Relaxed point defects in PSeSClZn4 (I-4)

Each is one defect in a periodic cell, named by the atoms that it adds and removes. Nearby atoms may have rearranged, and its site needn't be the most stable one. Unless it was free, the lattice is the bulk crystal's, which may come from another functional.

Zn in place of one Se atom (Cl6P6S6Se5Zn25, charge -1, atomic moments summing to 0.6 μB), relaxed in r2SCAN:
48
Lattice="2.8097 -8.4291 -5.4507 2.8097 8.4291 -5.4507 8.4291 -2.8097 5.4507" pbc="T T T"
S 5.526 -2.896 -8.314
Zn 6.364 -1.148 -6.882
Zn 4.223 -4.032 -6.775
Zn 4.784 1.046 -6.827
P 8.087 -2.505 -5.61
Se 5.622 -5.598 -5.515
P 3.176 2.504 -5.518
P 13.996 -2.792 -5.393
Se 5.62 5.606 -5.392
Zn 5.674 -0.031 -4.73
Zn 7.164 -4.12 -4.267
Zn 9.513 -1.312 -4.292
Zn 4.051 -6.932 -4.229
Zn 12.722 -4.293 -4.241
Zn 4.069 4.131 -4.177
Zn 3.887 -1.457 -4.089
Zn 7.404 1.375 -4.001
Cl 11.062 -2.906 -2.88
Cl 5.738 -8.282 -2.827
S 8.411 -5.53 -2.831
S 2.86 -5.608 -2.743
Cl 11.302 2.763 -2.668
S 8.398 5.666 -2.699
Cl 5.641 -2.954 -2.596
S 2.689 -0.057 -2.625
S 8.638 -0.017 -2.584
Cl 5.618 2.959 -2.578
Zn 9.812 -10 -1.278
Zn 7.1 -6.774 -1.337
Zn 9.788 -4.391 -1.329
Zn 7.14 -1.197 -1.261
Zn 4.134 1.171 -1.274
Zn 4.154 -4.449 -1.2
Zn 1.372 -1.261 -1.153
Zn 6.875 4.599 -1.228
Zn 10.088 1.074 -1.15
Se 8.422 2.804 -0.155
Se 8.406 -8.421 -0.045
P 11.184 -5.661 -0.039
P 5.668 -5.628 0.036
Se 8.459 -2.816 0.02
P 5.639 -0.006 -0.046
Zn 6.802 1.548 1.14
Zn 6.783 -4.08 1.25
Zn 10.143 -1.5 1.215
Zn 10.017 -7.126 1.26
Zn 4.411 -1.407 1.26
Cl 8.455 -0.016 2.656

Zn in place of one Se atom (Cl6P6S6Se5Zn25, charge -3, atomic moments summing to 0.5 μB), loosely relaxed in r2SCAN:
48
Lattice="2.8097 -8.4291 -5.4507 2.8097 8.4291 -5.4507 8.4291 -2.8097 5.4507" pbc="T T T"
S 5.561 -2.937 -8.147
Zn 5.978 0.319 -7.136
Zn 4.257 -4.008 -6.556
Zn 6.827 -1.699 -6.36
Zn 4.098 1.56 -6.412
P 8.421 -2.941 -5.393
P 13.962 -2.822 -5.359
P 3.05 -2.447 -5.411
P 8.226 2.531 -5.435
Se 5.613 5.609 -5.389
Se 5.481 -5.71 -5.249
Zn 4.697 -0.599 -5.196
Zn 6.817 0.693 -4.626
Zn 9.639 -1.376 -4.253
Zn 3.972 4.221 -4.164
Zn 12.799 -4.363 -4.135
Zn 7.179 -4.34 -4.077
Zn 3.706 -6.957 -3.872
Cl 11.022 -2.949 -2.921
Cl 6.163 -8.554 -2.758
S 8.382 -0.077 -2.81
S 8.464 -5.689 -2.658
S 2.544 -5.284 -2.672
S 2.795 0.025 -2.681
Cl 11.087 2.805 -2.713
S 8.441 5.501 -2.723
Cl 5.74 -3.005 -2.591
Cl 5.443 2.899 -2.622
Zn 9.665 1.165 -1.361
Zn 9.847 -4.396 -1.289
Zn 7.111 -1.304 -1.321
Zn 6.998 4.334 -1.296
Zn 9.719 -10.06 -1.222
Zn 7.041 -6.914 -1.245
Zn 4.152 -4.465 -1.243
Zn 4.081 1.219 -1.201
Zn 1.568 -1.024 -1.084
P 5.667 -0.036 -0.089
Se 8.376 2.756 -0.022
Se 8.514 -8.365 0.079
Se 8.364 -2.918 0.06
P 11.025 0.06 0.069
Zn 10.122 -6.673 1.235
Zn 6.694 -4.404 1.221
Zn 4.547 -1.512 1.236
Zn 9.984 -1.526 1.334
Zn 6.8 1.398 1.272
Cl 8.315 -0.031 2.822

Zn in place of one P atom (Cl6P5S6Se6Zn25, charge +1), relaxed in r2SCAN:
48
Lattice="2.8097 -8.4291 -5.4507 2.8097 8.4291 -5.4507 8.4291 -2.8097 5.4507" pbc="T T T"
Cl 8.472 -0.104 -8.053
S 5.584 2.844 -8.079
S 5.667 -2.904 -8.001
Zn 4.261 -4.133 -6.587
Zn 4.267 1.656 -6.594
Zn 6.97 -1.67 -6.531
Se 11.377 -0.257 -5.544
Se 5.621 0.006 -5.405
P 2.813 2.918 -5.43
Se 5.415 -5.868 -5.308
P 8.411 -2.923 -5.332
Zn 7.119 -4.42 -4.17
Zn 4.02 -1.39 -4.21
Zn 9.646 -1.387 -4.185
Zn 7.221 1.4 -4.176
Zn 4.049 4.355 -4.18
Zn 3.931 -7.263 -3.679
Zn 12.932 -4.1 -3.675
S 2.832 0.072 -2.834
S 8.506 0.074 -2.751
S 8.441 -5.677 -2.714
Cl 5.593 -2.799 -2.725
Cl 5.636 2.879 -2.729
Cl 11.242 -2.791 -2.578
Zn 1.234 -1.156 -1.759
Zn 7.118 -1.152 -1.335
Zn 4.116 1.225 -1.261
Zn 7.08 4.456 -1.258
Zn 7.166 -6.922 -1.212
Zn 9.737 -4.462 -1.229
Zn 4.128 -4.282 -1.231
Zn 9.803 1.317 -1.244
P 5.6 -5.649 -0.093
Se 2.632 -2.579 -0.116
P 5.705 0.118 -0.079
P 11.214 -5.661 0.013
Se 8.417 -2.786 -0.043
Zn 11.198 5.605 -0.009
Se 8.647 3.06 0.064
Zn 6.759 -4.139 1.118
Zn 4.389 -1.341 1.091
Zn 10.069 -7.236 1.168
Zn 10.035 -1.407 1.165
Zn 6.927 1.611 1.165
S 5.479 -2.821 2.542
Cl 8.383 -5.647 2.566
Cl 8.43 0.027 2.635
Zn 7.121 -1.714 3.689

Zn in place of one P atom (Cl6P5S6Se6Zn25, charge +3), relaxed in r2SCAN:
48
Lattice="2.8097 -8.4291 -5.4507 2.8097 8.4291 -5.4507 8.4291 -2.8097 5.4507" pbc="T T T"
Cl 8.392 0.001 -8.179
S 5.631 -2.787 -8.148
S 5.606 2.794 -8.141
Zn 4.289 -3.994 -6.637
Zn 6.909 -1.576 -6.616
Zn 4.287 1.6 -6.627
Se 5.64 -5.66 -5.508
P 8.387 -2.824 -5.455
P 2.811 -2.785 -5.449
Se 5.61 0.02 -5.386
Se 11.246 -0.026 -5.391
P 2.803 2.813 -5.436
P 8.418 2.802 -5.421
Se 5.587 5.6 -5.389
Zn 7.197 -4.252 -4.158
Zn 4.035 -1.352 -4.185
Zn 9.558 -1.369 -4.202
Zn 7.214 1.361 -4.151
Zn 3.988 4.217 -4.134
Zn 4.425 -6.717 -3.799
Zn 12.416 -4.546 -3.804
S 8.426 -5.634 -2.745
Cl 5.58 -2.837 -2.726
Cl 11.307 -2.815 -2.742
S 2.775 0.03 -2.74
S 8.45 0.014 -2.733
Cl 5.598 2.841 -2.714
Zn 9.52 -9.621 -1.672
Zn 1.706 -1.595 -1.623
Zn 4.21 -4.379 -1.255
Zn 7.094 -1.214 -1.314
Zn 4.219 1.183 -1.316
Zn 9.784 1.166 -1.251
Zn 7.006 4.452 -1.3
Zn 7.122 -6.771 -1.204
Zn 9.725 -4.461 -1.236
Se 8.418 -2.816 -0.052
Se 8.432 2.853 -0.099
Zn 11.237 -11.221 -0.012
P 5.652 -0.007 -0.049
Zn 10.119 -7.122 1.212
Zn 6.837 -4.129 1.191
Zn 4.447 -1.461 1.178
Zn 10.01 -1.5 1.173
Zn 6.783 1.529 1.16
Cl 8.469 -5.585 2.735
S 5.619 -2.825 2.694
Cl 8.419 -0.032 2.729

Zn in place of one P atom (Cl6P5S6Se6Zn25, charge -1), relaxed in r2SCAN:
48
Lattice="2.8097 -8.4291 -5.4507 2.8097 8.4291 -5.4507 8.4291 -2.8097 5.4507" pbc="T T T"
Zn 5.642 0.029 -10.141
S 5.485 -2.714 -8.256
Zn 4.247 -3.983 -6.746
Zn 6.867 -1.686 -6.713
Zn 4.405 1.704 -6.704
Se 5.76 -5.503 -5.486
P 8.432 -2.798 -5.491
Se 5.598 -0.018 -5.468
P 2.81 -2.831 -5.394
Zn 3.846 4.52 -4.404
Zn 9.708 -1.329 -4.295
Zn 12.302 -4.167 -4.236
Zn 3.992 -1.343 -4.164
Zn 7.239 1.33 -4.244
Zn 4.46 -6.94 -4.07
Zn 7.33 -4.237 -4.13
Cl 11.105 2.652 -2.863
S 8.398 -0.068 -2.801
S 2.918 0.194 -2.78
Cl 5.618 2.771 -2.806
S 8.304 5.442 -2.797
S 2.94 -5.561 -2.713
S 8.471 -5.643 -2.67
Cl 5.655 -2.767 -2.709
Cl 5.86 -8.464 -2.585
Cl 10.97 -2.818 -2.597
Zn 9.787 1.197 -1.431
Zn 1.182 -0.254 -1.344
Zn 4.304 1.29 -1.264
Zn 6.922 4.277 -1.337
Zn 7.215 -6.941 -1.157
Zn 9.756 -4.41 -1.153
Zn 4.1 -4.276 -1.158
Zn 7.085 -1.235 -1.248
Se 8.653 -8.659 -0.093
P 5.616 -5.658 -0.092
Se 2.647 -2.571 -0.133
P 11.254 0.057 -0.119
Se 8.281 2.658 -0.097
P 5.619 -0.049 0.03
Se 8.41 -2.802 0.099
Zn 10.052 -7.189 1.229
Zn 6.815 -4.282 1.245
Zn 4.341 -1.495 1.239
Zn 10.055 -1.337 1.208
Zn 6.83 1.341 1.355
Cl 8.585 0.128 2.67
Zn 7.117 -2.626 4.238

Zn in place of one P atom (Cl6P5S6Se6Zn25, charge -3), relaxed in r2SCAN:
48
Lattice="2.8097 -8.4291 -5.4507 2.8097 8.4291 -5.4507 8.4291 -2.8097 5.4507" pbc="T T T"
Zn 4.932 -1.105 -9.492
S 5.728 -2.865 -8.079
Cl 8.567 -0.116 -8.02
Zn 4.28 1.689 -6.756
Zn 7.087 -1.602 -6.693
Zn 4.344 -4.036 -6.627
Se 5.636 0.006 -5.519
P 8.375 2.821 -5.484
Se 5.596 -5.653 -5.361
P 8.492 -2.79 -5.366
Se 11.15 0.056 -5.409
Se 5.68 5.522 -5.427
Zn 3.394 -7.564 -4.81
Zn 7.263 -4.344 -4.281
Zn 4.03 -1.325 -4.236
Zn 7.174 1.379 -4.188
Zn 3.995 4.288 -4.213
Zn 9.635 -1.313 -4.073
Cl 11.012 2.568 -2.927
S 2.806 -5.69 -2.836
S 2.953 0.092 -2.785
S 8.414 -5.625 -2.691
Cl 5.595 -2.762 -2.73
S 8.331 0.026 -2.674
Cl 5.653 2.789 -2.732
Cl 11.025 -2.688 -2.558
Zn 7.014 -6.843 -1.265
Zn 4.059 -4.515 -1.33
Zn 4.201 1.344 -1.272
Zn 9.755 -4.382 -1.231
Zn 6.988 -1.224 -1.229
Zn 9.737 1.271 -1.244
Zn 7.275 4.536 -1.103
Zn 10.088 -9.768 -0.995
Zn 10.769 4.785 -0.975
Zn 1.887 -0.727 -0.737
P 11.231 -5.619 -0.003
P 5.534 -0.003 0.022
P 11.218 0.019 -0.022
Se 8.376 -2.806 0.06
Se 8.452 2.831 0.118
Zn 6.781 1.49 1.186
Zn 10.014 -7.085 1.274
Zn 6.718 -4.153 1.28
Zn 4.359 -1.481 1.322
Zn 10.042 -1.44 1.277
Cl 8.543 0.166 2.601
S 5.647 -2.743 2.756

Zn in place of one P atom (Cl6P5S6Se6Zn25, charge +2, atomic moments summing to 0.5 μB), relaxed in r2SCAN:
48
Lattice="2.8097 -8.4291 -5.4507 2.8097 8.4291 -5.4507 8.4291 -2.8097 5.4507" pbc="T T T"
S 5.663 -2.797 -8.118
Cl 8.503 -0.036 -8.083
S 5.629 2.825 -8.108
Zn 4.297 -4.024 -6.636
Zn 6.958 -1.565 -6.603
Zn 4.288 1.639 -6.629
Zn 2.89 -8.323 -5.477
Se 11.322 -0.106 -5.465
Se 5.558 -5.702 -5.415
P 8.391 -2.843 -5.409
Se 5.607 0.026 -5.394
Se 5.543 5.686 -5.445
Zn 7.165 -4.298 -4.158
Zn 4.017 -1.352 -4.193
Zn 9.602 -1.344 -4.222
Zn 7.221 1.377 -4.169
Zn 4.012 4.255 -4.163
Zn 4.203 -7.007 -3.842
Zn 12.521 -4.475 -3.808
S 2.77 0.046 -2.759
S 8.433 -5.636 -2.729
Cl 5.587 -2.807 -2.725
Cl 11.319 -2.811 -2.72
S 8.46 0.026 -2.743
Cl 5.596 2.855 -2.725
Zn 1.536 -1.477 -1.628
Zn 7.086 -1.194 -1.318
Zn 4.155 1.226 -1.284
Zn 9.789 1.199 -1.256
Zn 7.005 4.461 -1.304
Zn 7.141 -6.838 -1.216
Zn 9.725 -4.451 -1.222
Zn 4.197 -4.348 -1.242
P 5.653 0.046 -0.069
Se 8.467 2.894 -0.068
P 5.623 -5.636 -0.012
P 11.236 -5.613 0.001
Se 8.41 -2.799 -0.041
P 11.225 0.026 0.021
Zn 10.123 -7.165 1.205
Zn 6.8 -4.126 1.181
Zn 4.409 -1.382 1.17
Zn 9.986 -1.446 1.203
Zn 6.824 1.521 1.2
S 5.528 -2.825 2.62
Cl 8.428 -5.619 2.672
Cl 8.41 -0.003 2.702
Zn 6.913 -1.513 3.851

Zn in place of one P atom (Cl6P5S6Se6Zn25, charge -2, atomic moments summing to 0.5 μB), relaxed in r2SCAN:
48
Lattice="2.8097 -8.4291 -5.4507 2.8097 8.4291 -5.4507 8.4291 -2.8097 5.4507" pbc="T T T"
Zn 5.478 -0.891 -8.994
Cl 8.597 -0.155 -8.059
S 5.787 -2.966 -8.006
Zn 4.246 1.669 -6.743
Zn 4.281 -4.111 -6.629
Zn 7.141 -1.636 -6.636
Se 5.643 -0.008 -5.537
Se 5.479 -5.799 -5.358
Se 11.103 0.064 -5.439
P 8.494 -2.882 -5.341
Zn 3.188 -7.177 -4.647
Zn 7.191 -4.432 -4.295
Zn 4.035 -1.359 -4.267
Zn 7.161 1.405 -4.207
Zn 4.071 4.258 -4.194
Zn 9.641 -1.361 -4.094
Cl 11.03 2.636 -2.93
S 2.699 -5.557 -2.8
Cl 5.588 -2.777 -2.764
S 2.848 -0.013 -2.775
S 8.43 -5.652 -2.739
S 8.366 0.042 -2.731
Cl 5.605 2.747 -2.748
Cl 11.097 -2.668 -2.595
Zn 6.999 -6.834 -1.307
Zn 4.087 -4.428 -1.346
Zn 9.783 -4.376 -1.316
Zn 7.057 -1.19 -1.263
Zn 4.124 1.226 -1.268
Zn 9.744 1.255 -1.256
Zn 1.506 -1.193 -1.185
Zn 9.99 -9.747 -1.085
Zn 7.336 4.571 -1.103
Zn 10.612 4.895 -0.427
P 5.551 -5.593 -0.07
P 11.213 -5.622 -0.048
Se 8.4 -2.818 -0.01
P 5.613 0.033 -0.016
P 11.224 0.033 0.004
Se 2.907 -2.824 0.051
Se 8.597 2.914 0.082
Zn 6.871 1.561 1.118
Zn 9.913 -7.01 1.227
Zn 6.749 -4.154 1.228
Zn 10.039 -1.465 1.237
Zn 4.479 -1.429 1.32
Cl 8.47 0.093 2.631
S 5.756 -2.718 2.756

Cl in place of one Se atom (Cl13P12S12Se11Zn48, charge +1), relaxed in r2SCAN:
96
Lattice="-8.4291 -8.4291 -5.4507 8.4291 -8.4291 -5.4507 5.6194 -5.6194 10.9015" pbc="T T T"
Zn 1.198 -15.4 -9.695
S 0.008 -14.074 -8.183
Zn -1.469 -15.189 -6.833
Zn 1.326 -12.818 -6.714
P 2.786 -14.057 -5.487
Se 5.606 -11.25 -5.458
Se -5.609 -11.242 -5.459
P 2.811 -8.434 -5.451
P 2.795 -19.649 -5.414
Se -0.012 -11.23 -5.45
P -2.811 -8.425 -5.445
Zn 4.034 -18.189 -4.185
Zn -1.609 -12.565 -4.198
Zn 3.999 -12.598 -4.208
Zn -4.003 -9.904 -4.211
Zn 1.597 -9.885 -4.193
Zn 7.214 -9.897 -4.238
Zn -1.596 -6.971 -4.193
Zn 3.994 -6.951 -4.209
Zn 1.658 -15.395 -4.07
S 2.79 -16.859 -2.717
Cl 0.02 -14.088 -2.743
Cl 5.613 -14.043 -2.736
S -2.816 -11.239 -2.715
S 2.806 -11.244 -2.73
S 8.412 -11.227 -2.739
Cl -5.675 -8.451 -2.698
Cl 0.002 -8.431 -2.724
Cl 5.659 -8.409 -2.698
S -2.81 -5.625 -2.725
S 2.813 -5.623 -2.713
Zn 9.892 -10.105 -1.393
Zn 4.169 -15.637 -1.251
Zn 7.088 -12.479 -1.269
Zn -1.446 -10.026 -1.262
Zn 1.447 -6.834 -1.255
Zn -1.452 -4.413 -1.265
Zn 4.176 -4.418 -1.255
Zn 1.452 -18.055 -1.223
Zn -4.178 -12.435 -1.242
Zn 1.479 -12.434 -1.229
Zn 4.134 -10.039 -1.245
Zn -4.139 -6.827 -1.246
P 5.613 -16.867 -0.002
P -0.002 -16.85 0.025
Se 8.428 -14.057 -0.005
Se 2.821 -14.046 0.008
P -0.003 -11.244 -0.001
P 5.638 -11.236 -0.035
Se -2.807 -8.427 0.001
Se 2.804 -8.433 0.002
Cl 8.427 -8.428 0.001
P -0.003 -5.618 0.003
P 5.623 -5.635 0.036
Zn 4.428 -12.692 1.249
Zn 10.017 -12.713 1.249
Zn 1.216 -4.16 1.242
Zn 4.404 -18.321 1.251
Zn 1.218 -15.392 1.269
Zn 6.817 -15.405 1.254
Zn -1.205 -12.702 1.257
Zn 1.203 -9.789 1.26
Zn -1.197 -7.083 1.258
Zn 4.383 -7.09 1.266
Zn 6.763 -9.889 1.377
Cl 2.815 -16.867 2.732
Cl 8.414 -16.864 2.726
S 11.223 -14.05 2.72
S 0.008 -14.043 2.726
S 5.618 -14.048 2.721
Cl -2.82 -11.227 2.721
Cl 2.824 -11.241 2.717
Cl 8.401 -11.193 2.708
S 0 -8.437 2.727
S 5.635 -8.421 2.733
Cl 2.81 -5.615 2.731
Zn -1.346 -15.272 4.175
Zn 4.253 -15.253 4.189
Zn 9.875 -15.267 4.188
Zn 6.949 -12.857 4.217
Zn 1.36 -12.837 4.192
Zn 12.59 -12.841 4.173
Zn 4.267 -9.654 4.204
Zn -1.355 -9.644 4.195
Zn 1.359 -7.23 4.187
Zn 6.964 -7.216 4.232
Se 0.002 -11.237 5.447
Se 11.236 -11.242 5.442
P 2.813 -8.434 5.448
Se 5.628 -11.234 5.463
Se 5.607 -5.607 5.453
Zn 1.606 -9.891 6.705
Zn 7.218 -9.879 6.73
Zn 4.01 -6.971 6.707
Cl 5.611 -8.426 8.179
P 5.616 -5.631 10.871

Cl in place of one S atom (Cl13P12S11Se12Zn48, charge +1), relaxed in r2SCAN:
96
Lattice="-8.4291 -8.4291 -5.4507 8.4291 -8.4291 -5.4507 5.6194 -5.6194 10.9015" pbc="T T T"
Zn 1.38 -15.538 -9.737
Cl -0.009 -14.054 -8.177
Zn 1.494 -12.673 -6.609
P 2.818 -14.077 -5.457
Se -0.022 -11.224 -5.455
P -2.811 -8.43 -5.452
Se 5.617 -11.248 -5.442
P 2.804 -8.436 -5.45
P 8.408 -8.434 -5.446
Zn 3.998 -18.196 -4.206
Zn 1.581 -15.493 -4.181
Zn -1.585 -12.612 -4.183
Zn 4.02 -12.609 -4.185
Zn -3.995 -9.923 -4.222
Zn 1.585 -9.872 -4.179
Zn 7.235 -9.922 -4.201
Zn -1.59 -6.976 -4.204
Zn 3.977 -6.96 -4.197
Cl -0.001 -14.054 -2.751
S 2.805 -16.847 -2.724
Cl 5.6 -14.054 -2.72
S -2.802 -11.253 -2.732
S 8.422 -11.262 -2.727
S 2.797 -11.249 -2.734
Cl -5.631 -8.414 -2.739
Cl 0.002 -8.441 -2.737
Cl 5.637 -8.415 -2.728
S -2.788 -5.617 -2.728
S 2.783 -5.625 -2.729
Zn 1.433 -18.059 -1.284
Zn 4.175 -15.648 -1.259
Zn -4.16 -12.456 -1.253
Zn 1.458 -12.459 -1.251
Zn 9.767 -10.068 -1.268
Zn -1.449 -10.036 -1.266
Zn -4.123 -6.818 -1.258
Zn 1.444 -6.845 -1.253
Zn -1.441 -4.4 -1.256
Zn 4.121 -4.431 -1.264
Zn 7.068 -12.463 -1.247
Zn 4.13 -10.06 -1.245
Zn 6.921 -7.016 -1.155
P 5.638 -16.857 0.004
Se -2.803 -14.051 -0.003
Se 2.807 -14.062 0.001
Se 8.43 -14.055 0.006
P 0.002 -11.243 -0.003
P 5.61 -11.245 -0.002
Se 8.443 -8.455 0.003
Se -2.807 -8.438 -0.007
Se 2.809 -8.433 -0.002
P -0.001 -5.624 0.002
P 5.603 -5.601 -0.005
Se 2.803 -2.812 -0.01
Zn 4.229 -18.176 1.156
Zn 1.179 -15.384 1.244
Zn -1.205 -7.088 1.25
Zn 6.81 -15.375 1.257
Zn -1.203 -12.702 1.251
Zn 4.392 -12.693 1.256
Zn 10.037 -12.703 1.25
Zn 1.202 -9.778 1.251
Zn 6.814 -9.799 1.269
Zn 4.396 -7.069 1.26
Zn 1.217 -4.174 1.256
Cl 2.83 -16.878 2.726
Cl 8.41 -16.866 2.743
S -0.003 -14.046 2.733
S 5.624 -14.029 2.72
S 11.249 -14.04 2.733
Cl -2.823 -11.228 2.74
Cl 2.796 -11.245 2.732
Cl 8.429 -11.227 2.721
S -0.007 -8.438 2.728
S 5.614 -8.43 2.719
Cl 2.808 -5.629 2.729
Zn -1.37 -15.262 4.184
Zn 4.281 -15.213 4.181
Zn 9.923 -15.229 4.227
Zn 1.366 -12.836 4.183
Zn 6.987 -12.829 4.192
Zn 12.606 -12.818 4.184
Zn -1.369 -9.655 4.176
Zn 4.26 -9.641 4.191
Zn 1.35 -7.23 4.195
Zn 6.971 -7.228 4.19
Se 11.208 -11.251 5.441
Se 5.62 -11.24 5.44
P 2.809 -2.813 5.445
Se 0.018 -11.218 5.452
P 2.815 -8.423 5.451
P 8.423 -8.434 5.451
Zn 1.638 -9.889 6.71
Zn 7.201 -9.881 6.706
Zn 4.023 -6.965 6.705
Cl 5.62 -8.414 8.186

Se in place of one P atom (Cl12P11S12Se13Zn48, charge +1), relaxed in r2SCAN:
96
Lattice="-8.4291 -8.4291 -5.4507 8.4291 -8.4291 -5.4507 5.6194 -5.6194 10.9015" pbc="T T T"
Zn 1.331 -15.341 -9.544
S 0.002 -14.059 -8.174
Zn -1.342 -15.253 -6.677
Zn 1.364 -12.83 -6.702
Se 0.003 -11.245 -5.453
Se 5.611 -11.237 -5.476
P -2.802 -8.431 -5.453
Se 0.001 -16.853 -5.436
P 2.812 -14.049 -5.449
Zn 3.989 -18.186 -4.212
Zn 1.606 -15.501 -4.183
Zn -1.594 -12.593 -4.191
Zn 4.013 -12.593 -4.187
Zn -3.993 -9.894 -4.204
Zn 1.599 -9.89 -4.197
Zn -1.59 -6.975 -4.194
Zn 3.992 -6.965 -4.206
Zn 7.088 -9.947 -4.09
S 2.813 -16.854 -2.716
Cl 0 -14.051 -2.72
Cl 5.622 -14.042 -2.732
S -2.809 -11.24 -2.728
S 2.802 -11.245 -2.73
S 8.428 -11.23 -2.726
Cl 5.656 -8.454 -2.746
Cl -5.657 -8.403 -2.744
Cl 0.002 -8.429 -2.724
S -2.809 -5.625 -2.732
S 2.811 -5.622 -2.72
Zn 1.45 -18.067 -1.263
Zn 4.169 -15.639 -1.255
Zn -4.166 -12.452 -1.267
Zn 1.453 -12.458 -1.255
Zn -1.449 -10.029 -1.265
Zn 1.456 -6.842 -1.257
Zn 4.172 -4.41 -1.266
Zn 7.073 -12.463 -1.248
Zn 4.136 -10.068 -1.233
Zn 9.763 -10.03 -1.228
Zn -4.138 -6.809 -1.231
Zn -1.468 -4.445 -1.245
Se 2.814 -19.66 0.024
P 5.621 -16.847 0.009
Se 2.812 -14.047 0.002
Se 8.44 -14.05 -0.003
P 0.001 -11.238 -0.002
P 5.627 -11.243 0.004
Se -2.813 -8.436 0
Se 2.815 -8.433 -0.003
P 0 -5.629 0.001
P 5.617 -5.616 0.003
Se 2.803 -2.814 0.017
Zn 1.221 -15.406 1.245
Zn -1.206 -12.711 1.223
Zn 4.423 -18.295 1.272
Zn 6.833 -15.388 1.26
Zn 4.42 -12.704 1.257
Zn 10.025 -12.694 1.25
Zn 1.214 -9.784 1.255
Zn 6.827 -9.784 1.267
Zn -1.214 -7.083 1.255
Zn 4.415 -7.082 1.255
Zn 1.196 -4.18 1.266
Cl 2.811 -16.859 2.733
Cl 8.433 -16.859 2.72
S 5.625 -14.05 2.73
S 11.252 -14.055 2.72
S -0.008 -14.047 2.718
Cl 2.808 -11.246 2.729
Cl 8.437 -11.244 2.735
S 0.004 -8.43 2.719
S 5.617 -8.435 2.727
Cl 2.806 -5.614 2.725
Cl -2.83 -11.265 2.755
Zn -1.296 -15.383 4.077
Zn 12.531 -12.705 4.077
Zn 4.275 -15.266 4.196
Zn 9.865 -15.252 4.175
Zn 1.375 -12.851 4.18
Zn 6.974 -12.834 4.194
Zn -1.339 -9.598 4.209
Zn 4.267 -9.648 4.193
Zn 1.36 -7.22 4.185
Zn 6.981 -7.229 4.182
P 8.427 -14.052 5.446
Se 0.006 -11.242 5.427
P 2.807 -8.437 5.445
Se 5.621 -5.621 5.432
P 2.81 -2.814 5.445
Se 5.621 -11.236 5.454
P 8.431 -8.433 5.453
Zn 1.607 -9.887 6.71
Zn 7.237 -9.909 6.691
Zn 4.013 -6.958 6.668
Cl 5.634 -8.393 8.206
Se 5.614 -5.62 10.893

S in place of one P atom (Cl12P11S13Se12Zn48, charge +1), relaxed in r2SCAN:
96
Lattice="-8.4291 -8.4291 -5.4507 8.4291 -8.4291 -5.4507 5.6194 -5.6194 10.9015" pbc="T T T"
Zn 1.282 -15.388 -9.595
S -0.006 -14.088 -8.195
Zn -1.352 -15.253 -6.68
Zn 1.356 -12.861 -6.722
P 2.818 -14.044 -5.451
Se 0.008 -11.257 -5.468
Se 5.632 -11.219 -5.471
S 8.424 -8.43 -5.451
Se 0.003 -16.846 -5.435
Zn 3.99 -18.192 -4.207
Zn 1.615 -15.498 -4.183
Zn -1.593 -12.591 -4.194
Zn 4.024 -12.583 -4.192
Zn -3.994 -9.892 -4.205
Zn 1.599 -9.896 -4.203
Zn -1.593 -6.973 -4.196
Zn 3.992 -6.963 -4.204
Zn 7.137 -9.893 -4.134
Cl 5.676 -8.451 -2.765
Cl -5.678 -8.404 -2.765
S 2.815 -16.856 -2.713
Cl 0 -14.053 -2.723
Cl 5.621 -14.035 -2.732
S -2.81 -11.24 -2.73
S 2.802 -11.248 -2.729
S 8.434 -11.203 -2.744
Cl 0.001 -8.432 -2.728
S -2.812 -5.622 -2.731
S 2.81 -5.618 -2.718
Zn 1.464 -18.08 -1.257
Zn -4.164 -12.455 -1.267
Zn 1.452 -12.46 -1.254
Zn 7.086 -12.441 -1.263
Zn -1.451 -10.029 -1.264
Zn 1.454 -6.842 -1.257
Zn 4.166 -4.399 -1.264
Zn 4.164 -15.635 -1.249
Zn 4.138 -10.069 -1.237
Zn 9.768 -10.024 -1.228
Zn -4.135 -6.809 -1.232
Zn -1.469 -4.436 -1.248
Se 2.833 -19.685 0.021
P 0.012 -16.864 0.001
P 5.621 -16.842 0.012
Se 2.806 -14.046 0.014
Se 8.445 -14.038 -0.004
P -0.002 -11.24 -0.001
P 5.632 -11.242 0
Se -2.814 -8.438 0.002
Se 2.816 -8.434 -0.007
P -0.005 -5.629 0
P 5.61 -5.61 0.003
Se 2.79 -2.799 0.019
Zn -1.209 -12.712 1.228
Zn 4.422 -18.298 1.267
Zn 1.203 -15.398 1.261
Zn 6.835 -15.379 1.258
Zn 4.423 -12.702 1.255
Zn 10.038 -12.694 1.258
Zn 1.213 -9.784 1.253
Zn 6.828 -9.781 1.265
Zn -1.217 -7.083 1.259
Zn 4.415 -7.083 1.254
Zn 1.195 -4.181 1.265
Cl 2.808 -16.859 2.729
Cl 8.429 -16.857 2.72
S -0.037 -14.051 2.744
S 11.267 -14.059 2.734
S 5.625 -14.046 2.733
Cl 2.808 -11.245 2.73
Cl 8.44 -11.241 2.737
S 0.004 -8.431 2.722
S 5.616 -8.436 2.728
Cl 2.804 -5.612 2.721
Cl -2.832 -11.293 2.776
Zn -1.347 -15.336 4.145
Zn 12.577 -12.773 4.133
Zn 4.275 -15.269 4.195
Zn 9.864 -15.254 4.178
Zn 1.37 -12.847 4.18
Zn 6.972 -12.828 4.196
Zn -1.345 -9.597 4.206
Zn 4.262 -9.645 4.196
Zn 1.358 -7.216 4.188
Zn 6.985 -7.233 4.182
P 2.817 -14.05 5.444
P 8.424 -14.05 5.447
Se -0.016 -11.255 5.429
P 2.795 -8.443 5.45
Se 5.62 -5.628 5.433
P 2.813 -2.814 5.445
Se 5.62 -11.23 5.459
Zn 1.588 -9.893 6.713
Zn 7.241 -9.9 6.692
Zn 4.008 -6.967 6.671
Cl 5.636 -8.371 8.22
